Relaxed structures: I-42d AgAlS2(101) on C2/c LaNbO4(22-1)

3 cells of AgAlS2(101) on 2 of LaNbO4(22-1), with [11-1] along [1-10]; the film is strained by +4.8% and +1.6% in the plane and −3.1% along its normal. The learned potential PET-MAD placed the film on the substrate, for up to three pairs of terminations. DFT then relaxed up to 6 Å on each side of the interface, with the rest of the substrate held and the rest of the film rigid, and the same atoms of each slab alone.

The interface (24 Ag, 24 Al, 24 La, 24 Nb, 96 O and 48 S atoms), relaxed in r2SCAN+rVV10:
240
Lattice="6.8024 0 0 -0.5754 15.7477 0 0 0 51.2" pbc="T T F"
O 1.873 7.774 6.882
O 1.585 15.648 6.882
O 0.297 2.491 7.796
O 0.009 10.364 7.796
O 4.849 0.397 7.965
O 4.561 8.271 7.965
O 4.539 3.755 8.116
O 4.251 11.629 8.116
Nb 5.467 2.11 8.49
Nb 5.179 9.983 8.49
La 2.167 3.86 8.576
La 5.449 6.08 8.611
Nb 2.239 7.867 8.575
La 1.88 11.734 8.576
La 5.162 13.954 8.611
Nb 1.951 15.74 8.575
O 3.094 6.147 8.973
O 2.806 14.021 8.973
O 2.919 1.815 9.251
O 0.496 7.464 9.274
O 2.632 9.689 9.251
O 0.208 15.338 9.274
O 0.176 4.456 9.874
O -0.111 12.33 9.874
O 5.695 1.825 10.316
O 5.407 9.699 10.316
O 2.733 4.317 10.905
O 5.033 6.434 10.859
O 2.446 12.191 10.905
O 4.745 14.308 10.859
O 2.504 7.765 11.239
O 2.216 15.639 11.239
Nb 3.298 6.074 11.483
Nb 3.011 13.948 11.483
La 0.306 0.206 11.572
La 0.018 8.08 11.572
La 3.699 2.14 11.67
Nb 0.368 4.144 11.706
La 3.412 10.014 11.67
Nb 0.081 12.018 11.706
O 1.194 2.456 12.087
O 0.907 10.33 12.087
O 5.445 3.862 12.308
O 0.948 5.864 12.288
O 5.158 11.736 12.308
O 0.66 13.738 12.288
O 5.133 0.619 13.001
O 4.846 8.493 13.001
O 3.536 5.842 13.3
O 3.248 13.716 13.3
O 0.924 0.578 14.008
O 3.213 2.645 13.991
O 0.636 8.452 14.008
O 2.925 10.518 13.991
O 0.655 4.026 14.232
O 0.367 11.9 14.232
Nb 1.478 2.327 14.559
Nb 1.19 10.201 14.559
La 4.968 4.301 14.662
La 1.587 6.273 14.72
La 4.681 12.175 14.662
La 1.3 14.147 14.72
Nb 5.365 0.374 14.823
Nb 5.078 8.248 14.823
O 5.901 6.549 15.15
O 5.613 14.423 15.15
O 3.631 0.056 15.391
O 5.92 2.123 15.374
O 3.343 7.93 15.391
O 5.632 9.997 15.374
O 3.019 4.733 16.082
O 2.732 12.607 16.082
O 1.71 2.082 16.381
O 1.422 9.956 16.381
O 5.612 4.692 17.088
O 1.099 6.758 17.071
O 5.324 12.565 17.088
O 0.811 14.632 17.071
O 5.631 0.265 17.312
O 5.343 8.139 17.312
Nb 6.166 6.441 17.639
Nb 5.879 14.314 17.639
La 3.142 0.541 17.742
La 2.854 8.415 17.742
La 6.564 2.513 17.801
La 6.276 10.387 17.801
Nb 3.252 4.487 17.904
Nb 2.964 12.361 17.904
O 4.075 2.789 18.23
O 3.787 10.662 18.23
O 1.517 4.17 18.471
O 3.806 6.236 18.455
O 1.229 12.044 18.471
O 3.518 14.11 18.455
O 1.194 0.973 19.162
O 0.906 8.846 19.162
O 6.399 6.195 19.461
O 6.111 14.069 19.461
O 3.761 0.919 20.189
O 6.07 2.953 20.152
O 3.516 8.849 20.155
O 5.784 10.903 20.186
O 3.188 12.254 20.343
O 3.554 4.387 20.35
Nb 4.332 2.679 20.732
La 1.041 4.655 20.742
Nb 4.039 10.585 20.748
La 4.463 6.674 20.828
La 0.751 12.493 20.885
La 4.124 14.521 20.889
Nb 1.418 0.738 21.002
Nb 1.165 8.607 20.986
O 2.005 6.91 21.227
O 2.014 2.506 21.439
O 1.632 14.745 21.407
O 1.744 10.356 21.526
O 6.48 0.432 21.567
O 6.221 8.326 21.57
O 5.87 5.146 22.042
O 5.256 12.855 22.256
O 4.568 2.469 22.568
O 4.248 10.24 22.572
O 1.71 5.02 23.047
O 4.029 7.298 23.235
O 3.737 15.282 23.218
O 1.662 0.736 23.321
O 1.399 8.407 23.339
O 2.301 12.921 23.368
Nb 2.296 6.727 23.667
Nb 5.918 4.759 23.841
O 0.054 11.217 23.764
Nb 2 14.763 23.774
La 2.521 2.99 23.862
La 5.786 8.789 23.884
La 6.126 0.841 23.95
La 2.344 10.676 24.038
Nb 5.69 12.603 24.012
O -0.008 14.139 24.01
O 0.025 3.144 24.214
O 4.181 4.705 24.281
O -0.121 6.332 24.638
O 4.527 11.2 25.099
O 2.255 6.544 25.457
O 2.216 15.307 25.544
S 0.751 8.868 26.223
Al 0.605 6.559 26.332
S 5.058 13.751 26.283
S 3.795 2.629 26.409
Al 4.278 11.71 26.793
Al 2.686 0.694 26.888
S 0.444 1.207 27.02
S 2.014 11.912 26.991
S 5.066 6.443 27.099
Al 3.752 4.691 27.658
Al 5.423 15.292 27.914
S 1.534 5.234 27.998
Al 0.826 10.213 27.96
S 5.419 10.626 28.39
S 3.311 15.703 28.615
Ag 0.209 3.201 28.769
Ag 4.351 8.199 28.756
Ag 2.042 13.548 28.901
S 4.645 3.862 29.593
S 2.022 9.159 29.557
S -0.285 14.34 29.617
Ag 1.085 6.723 30.116
Ag 5.434 12.213 30.449
Ag 3.544 1.79 30.464
S 1.067 1.985 30.95
S 5.464 7.221 30.963
S 2.977 12.459 31.002
Al 4.536 5.185 31.43
Al 2.077 10.434 31.43
Al -0.382 15.683 31.43
S 4.794 0.145 32.01
S 2.335 5.394 32.01
S -0.124 10.644 32.01
Al 1.099 3.563 32.596
Al 5.442 8.812 32.596
Al 2.983 14.061 32.596
S 5.727 4.111 33.032
S 3.268 9.361 33.032
S 0.809 14.61 33.032
Ag 4.448 2.002 33.769
Ag 1.989 7.252 33.769
Ag 6.332 12.501 33.769
S 2.039 2.639 34.428
S 6.383 7.888 34.428
S 3.923 13.138 34.428
Ag 0.984 0.384 35.086
Ag 5.328 5.633 35.086
Ag 2.868 10.882 35.086
S 5.341 0.719 35.833
S 2.882 5.968 35.833
S 0.422 11.217 35.833
Al 1.909 3.947 36.264
Al 6.252 9.197 36.264
Al 3.793 14.446 36.264
S 6.511 4.157 36.845
S 4.051 9.406 36.845
S 1.592 14.656 36.845
Al 5.274 2.326 37.431
Al 2.815 7.575 37.431
Al 0.356 12.824 37.431
S 3.1 2.874 37.866
S 0.641 8.123 37.866
S 4.984 13.373 37.866
Ag 1.821 0.765 38.604
Ag 6.164 6.014 38.604
Ag 3.705 11.264 38.604
S 6.215 1.402 39.263
S 3.756 6.651 39.263
S 1.296 11.9 39.263
Ag 2.78 4.375 39.947
Ag 0.321 9.625 39.947
Ag 4.664 14.874 39.947
S 0.35 4.773 40.65
S 4.693 10.022 40.65
S 2.234 15.271 40.65
Al 6.211 2.743 41.082
Al 3.752 7.992 41.082
Al 1.293 13.241 41.082
S 4.022 2.955 41.699
S 1.563 8.205 41.699
S 5.906 13.454 41.699
Al 2.853 1.07 42.359
Al 0.394 6.319 42.359
Al 4.737 11.568 42.359
S 0.592 1.536 42.63
S 4.935 6.785 42.63
S 2.475 12.034 42.63
Ag 3.191 4.905 43.042
Ag 0.732 10.154 43.042
Ag 5.075 15.403 43.042
Ag 0.758 3.54 43.867
Ag 5.101 8.789 43.867
Ag 2.642 14.038 43.867
S 3.702 0.536 44.329
S 1.243 5.786 44.329
S 5.586 11.035 44.329

The strained slab of I-42d AgAlS2(101) alone (24 Ag, 24 Al and 48 S atoms), relaxed in r2SCAN+rVV10:
96
Lattice="6.8024 0 0 -0.5754 15.7477 0 0 0 32" pbc="T T F"
S 3.576 3.108 6.939
S 1.117 8.357 6.939
S 5.46 13.606 6.939
S 0.402 1.298 7.733
S 4.745 6.548 7.733
S 2.285 11.797 7.733
Al 2.598 1.462 7.949
Al 0.138 6.71 7.949
Al 4.482 11.96 7.949
Al 3.613 4.72 8.46
Al 1.153 9.969 8.46
Al 5.497 15.219 8.46
S 1.382 5.194 8.985
S 5.725 10.444 8.985
S 3.266 15.693 8.985
Ag 0.072 3.037 9.56
Ag 4.415 8.287 9.56
Ag 1.956 13.536 9.56
S 4.573 3.866 10.338
S 2.114 9.115 10.338
S -0.345 14.364 10.338
Ag 3.563 1.585 10.959
Ag 1.104 6.835 10.959
Ag 5.447 12.084 10.959
S 1.126 1.974 11.708
S 5.469 7.224 11.708
S 3.01 12.473 11.708
Al 4.541 5.197 12.159
Al 2.082 10.446 12.159
Al -0.378 15.695 12.159
S 4.799 0.157 12.739
S 2.34 5.406 12.739
S -0.12 10.655 12.739
Al 1.103 3.575 13.325
Al 5.446 8.824 13.325
Al 2.987 14.073 13.325
S 5.732 4.123 13.761
S 3.273 9.372 13.761
S 0.814 14.621 13.761
Ag 4.453 2.014 14.499
Ag 1.994 7.263 14.499
Ag 6.337 12.513 14.499
S 2.044 2.651 15.158
S 6.387 7.9 15.158
S 3.928 13.149 15.158
Ag 0.989 0.396 15.815
Ag 5.332 5.645 15.815
Ag 2.873 10.894 15.815
S 5.346 0.731 16.562
S 2.886 5.98 16.562
S 0.427 11.229 16.562
Al 1.914 3.959 16.994
Al 6.257 9.209 16.994
Al 3.798 14.458 16.994
S 6.515 4.169 17.574
S 4.056 9.418 17.574
S 1.597 14.667 17.574
Al 5.279 2.337 18.16
Al 2.819 7.587 18.16
Al 0.36 12.836 18.16
S 3.105 2.886 18.596
S 0.646 8.135 18.596
S 4.989 13.384 18.596
Ag 1.826 0.777 19.333
Ag 6.169 6.026 19.333
Ag 3.71 11.275 19.333
S 6.22 1.414 19.992
S 3.76 6.663 19.992
S 1.301 11.912 19.992
Ag 2.785 4.387 20.676
Ag 0.326 9.637 20.676
Ag 4.669 14.886 20.676
S 0.354 4.784 21.379
S 4.697 10.034 21.379
S 2.238 15.283 21.379
Al 6.216 2.755 21.812
Al 3.757 8.004 21.812
Al 1.297 13.253 21.812
S 4.027 2.967 22.428
S 1.568 8.217 22.428
S 5.911 13.466 22.428
Al 2.858 1.081 23.088
Al 0.399 6.331 23.088
Al 4.742 11.58 23.088
S 0.596 1.548 23.36
S 4.939 6.797 23.36
S 2.48 12.046 23.36
Ag 3.195 4.916 23.772
Ag 0.736 10.166 23.772
Ag 5.079 15.415 23.772
Ag 0.762 3.552 24.597
Ag 5.106 8.801 24.597
Ag 2.646 14.05 24.597
S 3.706 0.548 25.058
S 1.247 5.798 25.058
S 5.59 11.047 25.058

The interface (24 Ag, 24 Al, 24 La, 24 Nb, 96 O and 48 S atoms), relaxed in r2SCAN+rVV10:
240
Lattice="6.8024 0 0 -0.5754 15.7477 0 0 0 51.2" pbc="T T F"
O 1.873 7.774 6.679
O 1.585 15.648 6.679
O 0.297 2.491 7.592
O 0.009 10.364 7.592
O 4.849 0.397 7.761
O 4.561 8.271 7.761
O 4.539 3.755 7.913
O 4.251 11.629 7.913
Nb 5.467 2.11 8.287
Nb 5.179 9.983 8.287
La 2.167 3.86 8.373
La 5.449 6.08 8.408
Nb 2.239 7.867 8.372
La 1.88 11.734 8.373
La 5.162 13.954 8.408
Nb 1.951 15.74 8.372
O 3.094 6.147 8.77
O 2.806 14.021 8.77
O 2.919 1.815 9.048
O 2.632 9.689 9.048
O 0.496 7.464 9.071
O 0.208 15.338 9.071
O 0.176 4.456 9.671
O -0.111 12.33 9.671
O 5.695 1.825 10.113
O 5.407 9.699 10.113
O 2.733 4.317 10.701
O 5.033 6.434 10.655
O 2.446 12.191 10.701
O 4.745 14.308 10.655
O 2.504 7.765 11.035
O 2.216 15.639 11.035
Nb 3.298 6.074 11.28
Nb 3.011 13.948 11.28
La 0.306 0.206 11.368
La 0.018 8.08 11.368
La 3.699 2.14 11.466
Nb 0.368 4.144 11.502
La 3.412 10.014 11.466
Nb 0.081 12.018 11.502
O 1.194 2.456 11.884
O 0.907 10.33 11.884
O 5.445 3.862 12.105
O 0.948 5.864 12.085
O 5.158 11.736 12.105
O 0.66 13.738 12.085
O 5.133 0.619 12.798
O 4.846 8.493 12.798
O 3.536 5.842 13.097
O 3.248 13.716 13.097
O 0.924 0.578 13.805
O 3.213 2.645 13.788
O 0.636 8.452 13.805
O 2.925 10.518 13.788
O 0.655 4.026 14.029
O 0.367 11.9 14.029
Nb 1.478 2.327 14.356
Nb 1.19 10.201 14.356
La 4.968 4.301 14.458
La 1.587 6.273 14.517
La 4.681 12.175 14.458
La 1.3 14.147 14.517
Nb 5.365 0.374 14.62
Nb 5.078 8.248 14.62
O 5.901 6.549 14.947
O 5.613 14.423 14.947
O 3.631 0.056 15.188
O 5.92 2.123 15.171
O 3.343 7.93 15.188
O 5.632 9.997 15.171
O 3.019 4.733 15.878
O 2.732 12.607 15.878
O 1.71 2.082 16.177
O 1.422 9.956 16.177
O 5.612 4.692 16.885
O 1.099 6.758 16.868
O 5.324 12.565 16.885
O 0.811 14.632 16.868
O 5.631 0.265 17.109
O 5.343 8.139 17.109
Nb 6.166 6.441 17.436
Nb 5.879 14.314 17.436
La 3.142 0.541 17.539
La 2.854 8.415 17.539
La 6.564 2.513 17.597
La 6.276 10.387 17.597
Nb 3.252 4.487 17.7
Nb 2.964 12.361 17.7
O 4.075 2.789 18.027
O 3.787 10.662 18.027
O 1.517 4.17 18.268
O 3.806 6.236 18.251
O 1.229 12.044 18.268
O 3.518 14.11 18.251
O 1.194 0.973 18.959
O 0.906 8.846 18.959
O 6.399 6.195 19.258
O 6.111 14.069 19.258
O 3.777 0.965 19.999
O 6.118 2.908 20.004
O 3.508 8.822 19.988
O 5.789 10.799 19.967
O 3.228 12.242 20.112
O 3.547 4.327 20.249
Nb 4.395 2.654 20.631
La 1.078 4.64 20.619
Nb 4.048 10.567 20.557
La 0.744 12.509 20.589
La 4.46 6.62 20.665
La 4.103 14.511 20.705
Nb 1.418 0.75 20.773
Nb 1.151 8.605 20.778
O 1.954 6.892 21.061
O 1.656 14.837 21.14
O 1.742 10.356 21.291
O 6.206 8.28 21.376
O 6.529 0.366 21.476
O 1.974 2.436 21.465
O 5.385 12.834 21.8
O 5.917 5.022 21.946
O 4.237 10.291 22.418
O 4.576 2.326 22.453
O 1.787 12.818 22.816
O 3.99 7.235 22.957
O 1.812 5.036 23.118
O 1.369 8.544 23.136
O 3.706 14.948 23.227
Nb 2.253 6.894 23.619
Nb 5.597 12.532 23.614
O 1.767 0.58 23.666
La 5.811 8.642 23.676
O -0.129 11.012 23.691
Nb 1.922 14.504 23.736
La 6.167 0.692 23.796
Nb 6.181 4.731 23.765
La 2.256 10.776 23.751
La 2.618 2.963 23.854
O 0.196 3.033 24.13
O -0.321 14.113 24.057
O 4.525 4.453 24.379
O -0.038 6.483 24.362
O 4.128 12.068 24.637
O 2.639 7.327 25.297
O 1.998 14.028 25.468
S 0.328 9.962 26.435
S 2.507 4.445 26.56
Ag 0.61 5.892 26.633
S 4.79 15.364 26.567
Ag 2.998 0.227 26.713
Ag 5.156 11.268 26.655
Ag 1.062 12.438 26.991
Ag 3.368 6.716 27.449
Ag 5.741 1.673 27.812
S 5.855 6.932 28.128
S 3.46 12.158 28.125
S 1.56 1.501 28.154
Al 0.194 8.93 28.427
Al 4.577 14.156 28.444
Al 2.522 3.548 28.531
S 2.395 8.623 28.985
S -0.027 13.775 28.996
S 4.753 3.441 29.118
Al 6.037 5.246 29.655
Al 3.59 10.458 29.655
Al 1.132 15.606 29.706
S 5.762 9.896 30.088
S 3.33 15.115 30.116
S 1.365 4.636 30.152
Ag 2.658 6.79 30.744
Ag 5.101 1.518 30.806
Ag 0.184 12.007 30.82
S 0.672 0.788 31.496
S 5.015 6.037 31.496
S 2.556 11.286 31.496
Ag 1.727 3.043 32.153
Ag 6.07 8.292 32.153
Ag 3.611 13.541 32.153
S 4.173 2.708 32.9
S 1.714 7.957 32.9
S 6.057 13.206 32.9
Al 5.146 4.729 33.332
Al 2.686 9.978 33.332
Al 0.227 15.227 33.332
S 0.544 4.519 33.912
S 4.887 9.768 33.912
S 2.428 15.018 33.912
Al 4.24 1.101 34.498
Al 1.781 6.351 34.498
Al 6.124 11.6 34.498
S 6.414 0.553 34.934
S 3.954 5.802 34.934
S 1.495 11.051 34.934
Ag 0.89 2.662 35.672
Ag 5.234 7.911 35.672
Ag 2.774 13.16 35.672
S 3.299 2.025 36.331
S 0.84 7.274 36.331
S 5.183 12.524 36.331
Ag 4.354 4.28 36.988
Ag 1.895 9.53 36.988
Ag 6.238 14.779 36.988
S -0.002 3.945 37.735
S 4.341 9.194 37.735
S 1.882 14.444 37.735
Al 3.429 0.717 38.167
Al 0.97 5.966 38.167
Al 5.313 11.215 38.167
S 5.63 0.507 38.747
S 3.171 5.756 38.747
S 0.712 11.005 38.747
Al 0.065 2.339 39.333
Al 4.408 7.588 39.333
Al 1.948 12.837 39.333
S 2.238 1.79 39.769
S -0.221 7.039 39.769
S 4.122 12.289 39.769
Ag 3.481 3.893 40.553
Ag 1.021 9.142 40.553
Ag 5.364 14.391 40.553
S 5.882 3.224 41.158
S 3.423 8.473 41.158
S 0.964 13.722 41.158
Ag 2.378 0.297 41.892
Ag -0.081 5.546 41.892
Ag 4.262 10.795 41.892
S 2.401 5.17 42.512
S -0.058 10.419 42.512
S 4.285 15.668 42.512
Al 5.93 1.937 43.04
Al 3.471 7.186 43.04
Al 1.012 12.435 43.04
Al 2.782 3.225 43.516
Al 0.322 8.475 43.516
Al 4.666 13.724 43.516
S 1.256 1.639 43.755
S 5.6 6.888 43.755
S 3.14 12.138 43.755
S 4.665 2.946 44.552
S 2.205 8.195 44.552
S -0.254 13.445 44.552

The strained slab of I-42d AgAlS2(101) alone (24 Ag, 24 Al and 48 S atoms), relaxed in r2SCAN+rVV10:
96
Lattice="6.8024 0 0 -0.5754 15.7477 0 0 0 32" pbc="T T F"
S 0.318 9.908 6.95
S 4.661 15.157 6.95
S 2.778 4.659 6.95
Ag 3.203 0.508 7.36
Ag 0.745 5.758 7.36
Ag 5.087 11.007 7.36
Ag 5.783 1.499 8.213
Ag 3.325 6.748 8.214
Ag 0.865 11.998 8.213
S 1.546 1.612 8.633
S 5.889 6.861 8.633
S 3.43 12.111 8.633
Al 2.625 3.652 8.91
Al 0.166 8.901 8.91
Al 4.509 14.151 8.91
S 4.824 3.365 9.565
S 2.364 8.615 9.565
S -0.095 13.864 9.565
Al 6.058 5.185 10.184
Al 3.599 10.434 10.184
Al 1.139 15.683 10.184
S 1.415 4.603 10.619
S 5.758 9.853 10.619
S 3.299 15.102 10.619
Ag 5.109 1.494 11.308
Ag 2.649 6.743 11.308
Ag 0.19 11.992 11.308
S 0.688 0.787 12.005
S 5.031 6.037 12.005
S 2.572 11.286 12.005
Ag 1.743 3.043 12.663
Ag 6.086 8.292 12.663
Ag 3.627 13.541 12.663
S 4.189 2.708 13.41
S 1.73 7.957 13.41
S 6.073 13.206 13.41
Al 5.161 4.728 13.842
Al 2.702 9.977 13.842
Al 0.243 15.227 13.842
S 0.56 4.519 14.422
S 4.903 9.768 14.422
S 2.444 15.017 14.422
Al 4.256 1.101 15.008
Al 1.797 6.35 15.008
Al 6.14 11.599 15.008
S 6.429 0.553 15.444
S 3.97 5.802 15.444
S 1.511 11.051 15.444
Ag 0.906 2.662 16.181
Ag 5.249 7.911 16.181
Ag 2.79 13.16 16.181
S 3.315 2.025 16.84
S 0.856 7.274 16.84
S 5.199 12.523 16.84
Ag 4.37 4.28 17.498
Ag 1.911 9.529 17.498
Ag 6.254 14.778 17.498
S 0.013 3.945 18.244
S 4.357 9.194 18.244
S 1.897 14.443 18.244
Al 3.445 0.716 18.676
Al 0.986 5.965 18.676
Al 5.329 11.215 18.676
S 5.646 0.507 19.257
S 3.187 5.756 19.257
S 0.728 11.005 19.257
Al 0.08 2.338 19.843
Al 4.424 7.587 19.843
Al 1.964 12.837 19.843
S 2.254 1.79 20.278
S -0.205 7.039 20.278
S 4.138 12.288 20.278
Ag 3.496 3.892 21.062
Ag 1.037 9.141 21.062
Ag 5.38 14.391 21.062
S 5.898 3.224 21.668
S 3.438 8.473 21.668
S 0.979 13.722 21.668
Ag 2.394 0.297 22.401
Ag -0.065 5.546 22.401
Ag 4.278 10.795 22.401
S 2.417 5.169 23.021
S -0.043 10.418 23.021
S 4.301 15.668 23.021
Al 5.946 1.936 23.549
Al 3.487 7.186 23.549
Al 1.028 12.435 23.549
Al 2.797 3.225 24.026
Al 0.338 8.474 24.026
Al 4.681 13.723 24.026
S 1.272 1.639 24.264
S 5.615 6.888 24.264
S 3.156 12.137 24.264
S 4.681 2.946 25.061
S 2.221 8.195 25.061
S -0.238 13.444 25.061
